Relaxed structures from a DFT study of interstitial H near the interface of orthorhombic Hf0.5Zr0.5O2(100) on amorphous SiO2

They can include metastable forms and reference structures, such as a clean host or a free molecule. Learned potentials proposed many of the starting structures, and made any amorphous part.

A periodic cell (HHf25O174Si37Zr25, charge +1), relaxed in HSE06:
262
Lattice="11.3069 0 0 0.0483 11.343 0 0 0 25.8547" pbc="T T T"
O 6.728 1.137 0.117
O 9.697 8.068 0.055
O 11.309 10.241 0.098
O 9.344 1.963 0.238
O 2.883 6.021 0.172
O 4.942 7.665 0.219
O 7.249 8.828 0.222
O 0.337 6.813 0.344
O 4.923 4.169 0.394
H 9.062 10.061 0.388
O 2.536 10.944 0.365
Zr 2.464 1.844 0.94
Zr 9.136 4.147 0.931
Hf 1.103 4.976 0.925
Hf 3.559 9.271 1.052
O 8.837 10.727 1.062
Zr 6.705 10.719 1.152
Hf 10.529 0.664 1.348
Hf 5.937 2.815 1.334
Zr 4.651 5.86 1.31
Zr 11.31 8.587 1.282
Hf 8.224 7.41 1.424
O 4.292 1.619 1.773
O 10.932 3.698 1.816
O 6.587 6.266 1.9
O 1.874 8.508 1.918
O 5.263 10.076 2.334
O 0.957 1.074 2.426
O 7.693 3.335 2.411
O 2.034 3.398 2.426
O 8.888 5.611 2.579
O 9.893 7.915 2.614
O 6.544 0.949 2.681
O 3.21 5.58 2.661
O 4.165 7.893 2.65
O 10.872 10.283 2.7
O 0.722 6.164 2.914
O 7.512 8.85 2.877
O 9.774 1.603 3.01
O 5.31 4.063 2.986
O 3.014 10.768 3.05
Zr 4.609 0.504 3.598
Zr 0.281 2.829 3.593
Zr 2.444 7.312 3.639
Zr 7.076 5.109 3.661
Hf 5.675 8.59 3.929
Zr 9.277 9.592 3.885
Hf 7.973 1.81 3.993
Hf 3.45 4.07 4.015
Hf 10.341 6.252 4.023
Hf 1.239 10.859 3.971
O 3.547 1.989 4.447
O 10.37 4.216 4.493
O 5.887 6.564 4.474
O 1.238 8.778 4.479
O 8.175 11.121 4.49
O 0.514 1.259 4.991
O 7.321 3.55 5.043
O 5.114 10.326 4.986
O 2.784 5.808 5.118
O 9.621 8.033 5.104
O 1.703 3.531 5.211
O 8.505 5.799 5.219
O 3.979 8.08 5.239
O 6.223 1.283 5.294
O 10.752 10.334 5.313
O 7.085 8.841 5.581
O 9.207 2.018 5.715
O 4.725 4.271 5.689
O 0.235 6.507 5.699
O 2.489 11.078 5.685
Zr 2.329 1.779 6.268
Zr 9.129 4.06 6.3
Zr 4.596 6.343 6.281
Zr 0.123 8.594 6.312
Zr 6.887 10.891 6.263
Hf 10.38 0.625 6.612
Hf 5.879 2.87 6.646
Hf 8.137 7.402 6.611
Hf 3.677 9.682 6.597
Hf 1.396 5.114 6.662
O 6.445 6.239 7.102
O 1.966 8.561 7.116
O 4.154 1.738 7.156
O 10.968 3.982 7.156
O 8.7 10.832 7.157
O 0.848 1.127 7.57
O 9.917 7.941 7.643
O 5.439 10.233 7.608
O 7.647 3.428 7.696
O 3.178 5.657 7.683
O 8.79 5.68 7.838
O 4.299 7.982 7.843
O 11.054 10.209 7.836
O 6.544 1.159 7.949
O 2.011 3.388 7.921
O 0.786 6.28 8.317
O 7.537 8.571 8.287
O 3.096 10.821 8.342
O 9.794 1.761 8.39
O 5.268 3.947 8.396
Zr 4.771 0.639 8.943
Zr 0.204 2.876 8.941
Zr 6.96 5.206 8.912
Zr 2.538 7.426 8.882
Zr 9.247 9.731 8.884
Hf 1.252 10.814 9.145
Hf 10.238 6.407 9.179
Hf 7.955 1.919 9.341
Hf 3.451 4.028 9.345
Hf 5.73 8.699 9.274
O 1.242 8.763 9.636
O 5.73 6.606 9.664
O 10.347 4.349 9.813
O 8.325 11.275 9.944
O 3.563 1.961 9.972
O 0.663 1.212 10.085
O 2.757 5.823 10.241
O 9.627 8.152 10.217
O 5.2 10.467 10.207
O 7.333 3.701 10.392
O 8.442 5.965 10.389
O 10.742 10.374 10.358
O 3.923 8.198 10.521
O 6.221 1.451 10.606
O 1.637 3.537 10.609
O 7.055 8.958 10.909
O 4.695 4.308 11.025
O 0.035 6.55 10.997
O 9.19 2.208 11.118
O 2.294 10.843 11.1
Zr 4.478 6.405 11.435
Zr 0.151 8.661 11.438
Zr 2.2 1.548 11.503
Zr 9.068 4.274 11.487
Hf 10.014 0.409 11.661
Zr 6.761 10.962 11.663
Hf 1.254 5.259 11.846
Hf 8.258 7.559 11.822
Hf 5.928 3.046 12.101
O 6.405 6.392 12.133
O 1.844 8.236 12.264
Hf 3.369 9.502 12.313
O 10.886 3.984 12.505
O 0.297 1.482 12.588
O 8.474 11.124 12.568
O 3.03 5.816 12.815
O 3.487 0.985 12.946
O 9.913 8.187 12.866
O 10.984 10.329 12.934
O 8.8 5.809 12.972
O 6.102 1.268 13.112
O 5.189 10.397 13.058
O 7.474 3.821 13.207
O 4.638 7.753 13.156
O 1.914 3.275 13.251
Si 0.303 2.864 13.406
O 4.547 3.413 13.548
Si 6.129 7.254 13.549
O 7.309 8.302 13.5
Si 4.811 0.508 13.764
O 0.827 5.845 13.757
Si 10.355 9.277 14.012
Si 7.832 5.166 14.13
O 2.724 9.855 14.165
Si 2.302 6.119 14.31
Si 3.184 3.502 14.369
O 6.507 6.037 14.589
O 0.329 8.714 14.798
O 11.067 2.663 14.861
O 9.226 9.593 15.121
O 2.918 4.881 15.154
O 2.557 7.438 15.177
Si 1.894 8.921 15.172
O 4.776 0.665 15.387
O 2.874 2.339 15.453
O 8.706 4.992 15.469
O 0.375 0.286 15.992
Si 11.07 1.757 16.199
Si 4.111 1.817 16.35
O 9.535 7.349 16.44
O 5.054 3.142 16.511
O 9.512 1.57 16.577
Si 9.235 8.937 16.62
Si 9.415 5.766 16.717
O 1.805 9.537 16.683
O 10.801 4.999 17.05
Si 0.573 10.478 17.147
O 0.535 2.625 17.322
O 7.485 3.055 17.291
O 7.811 9.139 17.418
O 10.476 9.669 17.381
Si 6.032 3.575 17.724
Si 8.685 2.151 17.833
O 3.685 1.377 17.854
Si 11.061 3.799 18.121
O 6.091 5.15 18.116
O 8.624 5.569 18.094
O 0.898 11.288 18.512
O 8.072 0.92 18.662
O 9.709 3.08 18.685
Si 7.087 8.907 18.88
O 5.549 2.751 19.024
Si 7.324 5.802 18.982
O 5.472 9.057 19.161
Si 4.252 1.841 19.32
O 7.302 7.371 19.282
O 0.605 4.316 19.363
O 1.248 6.881 19.691
O 7.801 9.944 19.894
Si 8.454 0.05 19.962
Si 0.318 10.922 19.974
O 4.723 0.54 20.127
O 0.529 9.345 20.092
O 10.077 11.247 20.065
O 3.282 2.647 20.355
O 7.445 5.048 20.399
Si 1.122 5.423 20.382
O 3.076 8.709 20.356
Si 1.548 8.216 20.558
Si 4.678 8.781 20.569
O 2.591 5.072 20.915
O 0.988 0.398 21.15
O 5.051 4.357 21.186
O 8.002 0.87 21.254
O 5.166 7.43 21.325
Si 3.544 3.888 21.397
Si 4.697 0.149 21.699
Si 6.558 4.598 21.664
O 0.164 5.535 21.692
O 5.037 9.917 21.672
O 1.121 7.929 22.101
O 7.188 3.236 22.233
O 3.279 0.433 22.362
Si 7.246 1.645 22.409
O 5.773 1.002 22.548
Si 1.705 0.625 22.557
O 6.478 5.749 22.807
Si 0.461 6.641 22.841
Si 5.449 6.998 22.857
O 3.349 3.651 22.997
O 1.39 2.091 23.169
O 4.085 6.678 23.651
O 10.419 6.847 23.708
O 6.169 8.193 23.713
O 1.281 10.88 23.679
O 8.111 1.423 23.768
O 1.603 6.213 23.891
Si 2.505 2.84 24.115
Si 2.832 6.944 24.665
O 3.339 1.761 24.967
O 2.673 8.474 25.167
Si 5.885 8.65 25.209
Si 7.952 1.954 25.255
Si 10.206 6.504 25.288
Si 1.226 11.068 25.26
O 1.873 3.578 25.478
O 10.691 4.844 25.526
O 7.471 3.456 25.63
O 5.244 10.107 25.576
O 0.649 1.203 25.752
O 8.669 5.959 25.834

A periodic cell (HHf25O174Si37Zr25, net moment 1 μB), relaxed in HSE06:
262
Lattice="11.3069 0 0 0.0483 11.343 0 0 0 25.8547" pbc="T T T"
O 9.706 7.97 0.016
O 11.219 10.24 0.051
O 6.76 1.054 0.175
O 2.898 5.989 0.157
O 4.971 7.637 0.234
O 9.328 1.876 0.279
O 0.364 6.77 0.316
O 7.284 8.836 0.253
O 4.917 4.126 0.406
O 2.468 10.912 0.374
Zr 2.427 1.821 0.954
Zr 9.131 4.113 0.953
Hf 1.112 4.963 0.955
Hf 3.575 9.285 1.059
Zr 11.309 8.58 1.203
Zr 4.663 5.83 1.299
Zr 6.849 10.679 1.281
Hf 10.475 0.592 1.436
Hf 5.928 2.773 1.364
Hf 8.242 7.386 1.401
O 8.805 10.739 1.748
O 4.256 1.608 1.782
O 10.925 3.702 1.843
O 6.605 6.196 1.871
O 1.875 8.45 1.886
O 7.702 3.319 2.431
O 2.03 3.397 2.44
O 5.333 10.082 2.404
O 0.944 1.083 2.456
O 8.902 5.603 2.586
O 9.919 7.921 2.561
O 6.488 1.016 2.746
O 3.216 5.578 2.654
O 4.168 7.911 2.66
O 11.042 10.222 2.689
O 0.72 6.145 2.931
O 5.307 4.042 2.998
O 7.501 8.688 2.954
O 3.029 10.739 3.025
O 9.806 1.622 3.1
Zr 4.605 0.502 3.613
Zr 0.27 2.841 3.615
Zr 2.435 7.32 3.615
Zr 7.073 5.111 3.652
Zr 9.281 9.688 3.722
Hf 7.964 1.807 4.02
Hf 3.444 4.073 4.016
Hf 10.321 6.293 4.016
Hf 5.665 8.586 3.961
Hf 1.271 10.875 3.98
O 3.53 1.988 4.462
O 10.365 4.241 4.52
O 5.853 6.533 4.471
O 1.276 8.792 4.502
O 8.125 11.101 4.527
O 0.53 1.277 5.022
O 5.086 10.341 5.023
O 7.318 3.556 5.055
O 2.774 5.812 5.115
O 9.592 8.089 5.051
O 1.701 3.545 5.228
O 8.494 5.821 5.218
O 6.218 1.29 5.34
O 3.971 8.075 5.262
O 10.737 10.373 5.269
O 9.196 2.027 5.747
O 4.709 4.264 5.705
O 0.21 6.533 5.708
O 6.991 8.823 5.658
O 2.499 11.091 5.705
Zr 2.326 1.796 6.279
Zr 9.126 4.079 6.295
Zr 4.592 6.341 6.279
Zr 0.094 8.627 6.266
Zr 6.874 10.884 6.283
Hf 10.382 0.631 6.606
Hf 8.139 7.426 6.586
Hf 3.668 9.678 6.607
Hf 5.875 2.878 6.66
Hf 1.381 5.133 6.652
O 6.442 6.246 7.107
O 1.939 8.573 7.129
O 4.149 1.755 7.185
O 10.961 3.991 7.167
O 8.693 10.847 7.175
O 0.842 1.137 7.585
O 9.909 7.961 7.634
O 5.422 10.241 7.645
O 7.642 3.44 7.712
O 3.161 5.666 7.683
O 8.789 5.695 7.836
O 11.049 10.221 7.821
O 2.003 3.4 7.932
O 4.286 7.988 7.863
O 6.535 1.167 7.98
O 0.775 6.28 8.329
O 7.538 8.582 8.311
O 9.79 1.768 8.412
O 5.262 3.972 8.41
O 3.087 10.833 8.361
Zr 0.195 2.888 8.942
Zr 6.957 5.226 8.905
Zr 2.517 7.438 8.873
Zr 9.241 9.743 8.878
Zr 4.759 0.645 8.955
Hf 1.239 10.828 9.139
Hf 10.228 6.425 9.172
Hf 7.95 1.934 9.345
Hf 3.442 4.044 9.343
Hf 5.722 8.713 9.28
O 1.234 8.777 9.648
O 5.725 6.622 9.677
O 10.337 4.365 9.82
O 3.559 1.977 9.989
O 8.326 11.289 9.969
O 0.662 1.223 10.091
O 2.751 5.836 10.245
O 9.622 8.165 10.221
O 5.189 10.478 10.235
O 7.324 3.717 10.402
O 8.435 5.982 10.391
O 10.736 10.387 10.355
O 3.912 8.211 10.538
O 6.218 1.464 10.627
O 1.627 3.551 10.619
O 7.045 8.973 10.929
O 4.684 4.32 11.038
O 0.029 6.566 11.001
O 9.181 2.225 11.133
O 2.29 10.856 11.109
Zr 4.474 6.416 11.436
Zr 0.144 8.676 11.437
Zr 2.193 1.559 11.504
Zr 9.061 4.29 11.485
Hf 9.996 0.421 11.656
Zr 6.754 10.977 11.676
Hf 1.247 5.274 11.842
Hf 8.251 7.572 11.822
Hf 5.922 3.06 12.101
O 6.402 6.399 12.142
O 1.833 8.256 12.28
Hf 3.366 9.514 12.305
O 10.88 4.002 12.508
O 0.286 1.494 12.588
O 8.467 11.142 12.588
O 3.019 5.831 12.818
O 9.905 8.2 12.871
O 10.973 10.344 12.934
O 3.476 1.004 12.961
O 8.795 5.821 12.979
O 6.091 1.284 13.128
O 5.178 10.411 13.073
O 7.467 3.831 13.218
O 4.635 7.759 13.167
O 1.905 3.286 13.263
Si 0.293 2.877 13.401
O 7.306 8.308 13.513
O 4.542 3.43 13.56
Si 6.125 7.261 13.555
Si 4.799 0.522 13.773
O 0.817 5.86 13.76
Si 10.345 9.293 14.011
Si 7.827 5.176 14.133
O 2.722 9.87 14.169
Si 2.291 6.136 14.309
Si 3.177 3.52 14.373
O 6.504 6.046 14.599
O 0.318 8.738 14.807
O 11.048 2.673 14.854
O 9.216 9.603 15.125
O 2.908 4.9 15.158
O 2.542 7.452 15.184
Si 1.887 8.94 15.171
O 4.767 0.678 15.399
O 2.876 2.365 15.47
O 8.701 4.999 15.476
O 0.364 0.293 15.983
Si 11.067 1.768 16.19
Si 4.111 1.834 16.36
O 9.526 7.357 16.45
O 5.069 3.147 16.532
O 9.514 1.583 16.59
Si 9.226 8.945 16.622
Si 9.412 5.772 16.721
O 1.797 9.554 16.687
O 10.804 5.013 17.051
Si 0.56 10.492 17.144
O 0.547 2.637 17.301
O 7.5 3.062 17.329
O 7.804 9.147 17.424
O 10.466 9.68 17.384
Si 6.041 3.574 17.75
O 3.68 1.396 17.866
Si 8.708 2.162 17.858
Si 11.087 3.81 18.112
O 6.095 5.149 18.145
O 8.628 5.568 18.102
O 0.867 11.32 18.504
O 8.108 0.927 18.69
O 9.742 3.091 18.697
Si 7.089 8.91 18.89
O 5.558 2.742 19.045
Si 7.334 5.804 19
O 5.477 9.052 19.181
Si 4.252 1.841 19.335
O 0.665 4.321 19.334
O 7.317 7.374 19.288
O 1.291 6.881 19.687
O 7.802 9.948 19.902
Si 8.465 0.046 19.989
Si 0.331 10.926 19.977
O 4.704 0.526 20.13
O 0.58 9.352 20.056
O 10.084 11.214 20.109
O 3.298 2.65 20.382
O 7.463 5.055 20.418
Si 1.171 5.419 20.37
O 3.102 8.697 20.411
Si 1.565 8.214 20.567
Si 4.705 8.782 20.606
O 2.639 5.077 20.913
O 1.004 0.405 21.146
O 5.083 4.341 21.228
O 8.001 0.868 21.274
Si 3.569 3.886 21.429
O 5.217 7.441 21.357
Si 4.694 0.157 21.709
Si 6.59 4.603 21.696
O 0.201 5.51 21.668
O 5.069 9.931 21.691
O 1.075 7.929 22.089
O 7.236 3.244 22.254
O 3.273 0.414 22.374
Si 7.25 1.65 22.43
O 5.758 1.047 22.534
Si 1.7 0.627 22.57
O 6.518 5.758 22.831
Si 0.472 6.612 22.832
Si 5.489 7.01 22.896
O 3.353 3.646 23.021
H 9.212 9.633 23.099
O 1.389 2.101 23.163
O 4.116 6.667 23.658
O 10.423 6.754 23.692
O 1.249 10.894 23.683
O 8.091 1.393 23.792
O 6.193 8.205 23.755
O 1.64 6.213 23.855
Si 2.5 2.828 24.135
Si 2.854 6.931 24.669
O 3.309 1.722 24.971
O 2.695 8.457 25.168
Si 7.946 1.894 25.293
Si 10.214 6.431 25.281
Si 5.903 8.664 25.258
Si 1.159 11.079 25.269
O 1.874 3.562 25.494
O 10.701 4.789 25.538
O 5.233 10.088 25.643
O 7.46 3.394 25.655
O 0.605 1.2 25.789
O 8.665 5.885 25.83

A periodic cell (HHf25O174Si37Zr25, charge -1), relaxed in HSE06:
262
Lattice="11.3069 0 0 0.0483 11.343 0 0 0 25.8547" pbc="T T T"
O 9.711 7.942 0.03
O 6.451 1.143 0.133
O 2.894 5.975 0.143
O 11.238 10.206 0.055
O 4.961 7.618 0.22
O 0.367 6.741 0.309
O 7.273 8.802 0.29
O 9.346 1.883 0.374
O 4.937 4.156 0.368
O 2.484 10.903 0.37
Zr 2.436 1.803 0.947
Zr 9.112 4.032 0.891
Hf 1.101 4.939 0.952
Hf 3.612 9.289 1.06
Zr 6.9 10.77 1.131
Zr 11.333 8.545 1.207
Hf 5.96 2.803 1.316
Zr 4.661 5.827 1.296
Hf 10.476 0.548 1.438
Hf 8.255 7.356 1.415
O 4.244 1.638 1.8
O 10.929 3.688 1.843
O 6.604 6.177 1.863
O 1.903 8.437 1.884
O 8.798 10.691 1.863
O 5.415 10.073 2.346
O 0.953 1.057 2.444
O 2.033 3.38 2.439
O 7.712 3.332 2.453
O 3.204 5.568 2.643
O 8.907 5.598 2.592
O 9.952 7.903 2.567
O 6.532 1.023 2.705
O 4.193 7.904 2.656
O 11.069 10.186 2.696
O 0.727 6.139 2.929
O 5.303 4.067 2.995
O 7.552 8.547 3.044
O 3.067 10.712 3.006
O 9.827 1.596 3.119
Zr 4.654 0.495 3.559
Zr 0.269 2.825 3.597
Zr 7.086 5.107 3.636
Zr 2.453 7.308 3.604
Zr 9.279 9.668 3.719
Hf 5.696 8.582 3.934
Hf 7.977 1.801 4.006
Hf 3.456 4.051 3.994
Hf 10.323 6.28 4.002
Hf 1.297 10.855 3.961
O 3.549 1.958 4.457
O 10.376 4.225 4.524
O 5.852 6.522 4.481
O 1.297 8.777 4.503
O 8.134 11.091 4.549
O 0.55 1.255 5.012
O 5.105 10.334 5
O 7.328 3.547 5.06
O 2.79 5.795 5.107
O 9.612 8.065 5.067
O 1.713 3.527 5.225
O 8.501 5.807 5.223
O 6.224 1.285 5.319
O 3.98 8.067 5.254
O 10.751 10.355 5.264
O 4.712 4.245 5.705
O 0.226 6.516 5.707
O 6.993 8.816 5.683
O 2.506 11.067 5.702
O 9.208 2.017 5.752
Zr 2.344 1.776 6.254
Zr 9.137 4.068 6.283
Zr 4.608 6.33 6.254
Zr 0.108 8.609 6.251
Zr 6.885 10.878 6.266
Hf 10.398 0.614 6.585
Hf 5.888 2.869 6.642
Hf 1.397 5.117 6.636
Hf 8.153 7.415 6.575
Hf 3.687 9.663 6.585
O 6.453 6.232 7.108
O 1.954 8.561 7.128
O 4.163 1.742 7.18
O 10.974 3.98 7.167
O 8.704 10.838 7.18
O 0.851 1.126 7.574
O 9.921 7.952 7.639
O 5.43 10.233 7.637
O 7.652 3.431 7.714
O 3.173 5.654 7.679
O 8.802 5.684 7.834
O 11.064 10.207 7.812
O 2.018 3.385 7.927
O 4.301 7.977 7.858
O 6.549 1.156 7.971
O 0.788 6.268 8.327
O 7.552 8.568 8.323
O 9.802 1.756 8.414
O 5.274 3.961 8.408
O 3.099 10.824 8.355
Zr 4.767 0.636 8.936
Zr 0.205 2.878 8.925
Zr 6.966 5.219 8.892
Zr 2.528 7.428 8.855
Zr 9.255 9.734 8.864
Hf 1.25 10.818 9.121
Hf 10.24 6.419 9.161
Hf 7.96 1.927 9.331
Hf 3.451 4.04 9.324
Hf 5.732 8.707 9.266
O 1.246 8.767 9.645
O 5.731 6.614 9.676
O 10.347 4.356 9.816
O 3.572 1.97 9.985
O 8.339 11.281 9.973
O 0.679 1.212 10.08
O 2.761 5.828 10.241
O 9.633 8.158 10.222
O 5.204 10.471 10.225
O 10.748 10.38 10.344
O 7.332 3.709 10.398
O 8.443 5.976 10.384
O 3.921 8.206 10.539
O 6.229 1.458 10.62
O 1.635 3.543 10.611
O 7.048 8.965 10.934
O 4.691 4.313 11.033
O 0.039 6.559 10.996
O 9.188 2.22 11.128
O 2.302 10.846 11.103
Zr 4.485 6.41 11.426
Zr 0.153 8.67 11.424
Zr 2.202 1.552 11.487
Zr 9.071 4.283 11.47
Hf 9.996 0.413 11.639
Zr 6.764 10.971 11.664
Hf 1.258 5.266 11.828
Hf 8.259 7.565 11.811
Hf 5.931 3.052 12.083
O 6.412 6.391 12.138
O 1.837 8.251 12.283
Hf 3.372 9.505 12.294
O 10.887 3.997 12.5
O 0.29 1.488 12.576
O 8.475 11.136 12.586
O 3.026 5.827 12.812
O 9.912 8.195 12.865
O 10.984 10.341 12.921
O 3.478 0.999 12.956
O 8.803 5.814 12.969
O 6.095 1.277 13.12
O 5.182 10.403 13.064
O 7.471 3.821 13.211
O 4.643 7.749 13.166
O 1.911 3.281 13.252
Si 0.3 2.87 13.386
Si 6.134 7.252 13.549
O 7.318 8.295 13.515
O 4.549 3.423 13.552
Si 4.802 0.515 13.761
O 0.821 5.854 13.751
Si 10.351 9.294 13.996
Si 7.832 5.168 14.117
O 2.73 9.863 14.168
Si 2.294 6.131 14.3
Si 3.182 3.515 14.36
O 6.509 6.035 14.593
O 11.056 2.672 14.842
O 0.317 8.741 14.805
O 2.913 4.894 15.149
O 9.219 9.618 15.107
O 2.536 7.446 15.183
Si 1.887 8.937 15.165
O 4.767 0.669 15.389
O 2.872 2.359 15.457
O 8.71 4.998 15.46
O 0.368 0.3 15.981
Si 11.069 1.774 16.181
Si 4.108 1.826 16.345
O 9.508 7.371 16.434
O 5.066 3.141 16.505
O 9.515 1.589 16.576
Si 9.215 8.962 16.602
Si 9.408 5.784 16.701
O 1.791 9.554 16.683
O 10.803 5.032 17.038
Si 0.555 10.494 17.14
O 0.541 2.651 17.292
O 7.494 3.064 17.305
O 7.786 9.181 17.39
O 10.456 9.687 17.372
Si 6.034 3.579 17.72
Si 8.702 2.167 17.841
O 3.682 1.396 17.854
Si 11.077 3.825 18.099
O 6.084 5.16 18.09
O 8.619 5.574 18.077
O 0.855 11.323 18.502
O 8.104 0.934 18.672
O 9.731 3.104 18.678
Si 7.067 8.936 18.856
O 5.549 2.762 19.022
Si 7.313 5.823 18.952
O 7.29 7.395 19.218
O 5.458 9.079 19.169
Si 4.251 1.852 19.324
O 0.644 4.338 19.326
O 1.288 6.892 19.684
O 7.795 9.954 19.874
Si 8.448 0.057 19.982
O 0.57 9.357 20.048
Si 0.315 10.93 19.976
O 4.712 0.544 20.121
O 10.068 11.22 20.102
O 3.288 2.66 20.36
O 7.429 5.1 20.375
Si 1.146 5.432 20.37
O 3.094 8.711 20.416
Si 1.557 8.224 20.57
Si 4.7 8.803 20.603
O 2.603 5.074 20.919
O 0.984 0.404 21.148
O 5.048 4.383 21.186
O 7.962 0.866 21.256
O 5.222 7.463 21.347
Si 3.551 3.892 21.418
Si 6.561 4.626 21.649
Si 4.695 0.178 21.706
O 0.171 5.531 21.659
O 5.073 9.952 21.683
O 7.21 3.26 22.144
O 1.057 7.941 22.086
O 3.261 0.419 22.346
Si 7.24 1.684 22.42
O 5.743 1.077 22.531
Si 1.692 0.624 22.57
O 6.503 5.757 22.804
Si 0.458 6.62 22.835
Si 5.485 7.016 22.888
O 3.353 3.633 23.008
O 1.381 2.1 23.154
O 4.105 6.683 23.638
O 8.1 1.5 23.746
O 10.414 6.753 23.696
O 1.257 10.883 23.68
O 1.64 6.216 23.837
O 6.219 8.181 23.756
Si 2.499 2.817 24.129
Si 2.85 6.931 24.668
O 3.301 1.703 24.953
O 2.684 8.455 25.169
Si 7.954 1.58 25.347
Si 10.202 6.403 25.284
Si 5.917 8.636 25.261
Si 1.168 11.056 25.271
O 1.879 3.549 25.488
O 10.704 4.764 25.519
H 8.308 11.334 25.466
O 5.229 10.06 25.587
O 7.509 3.222 25.695
O 0.603 1.172 25.784
O 8.654 5.855 25.817
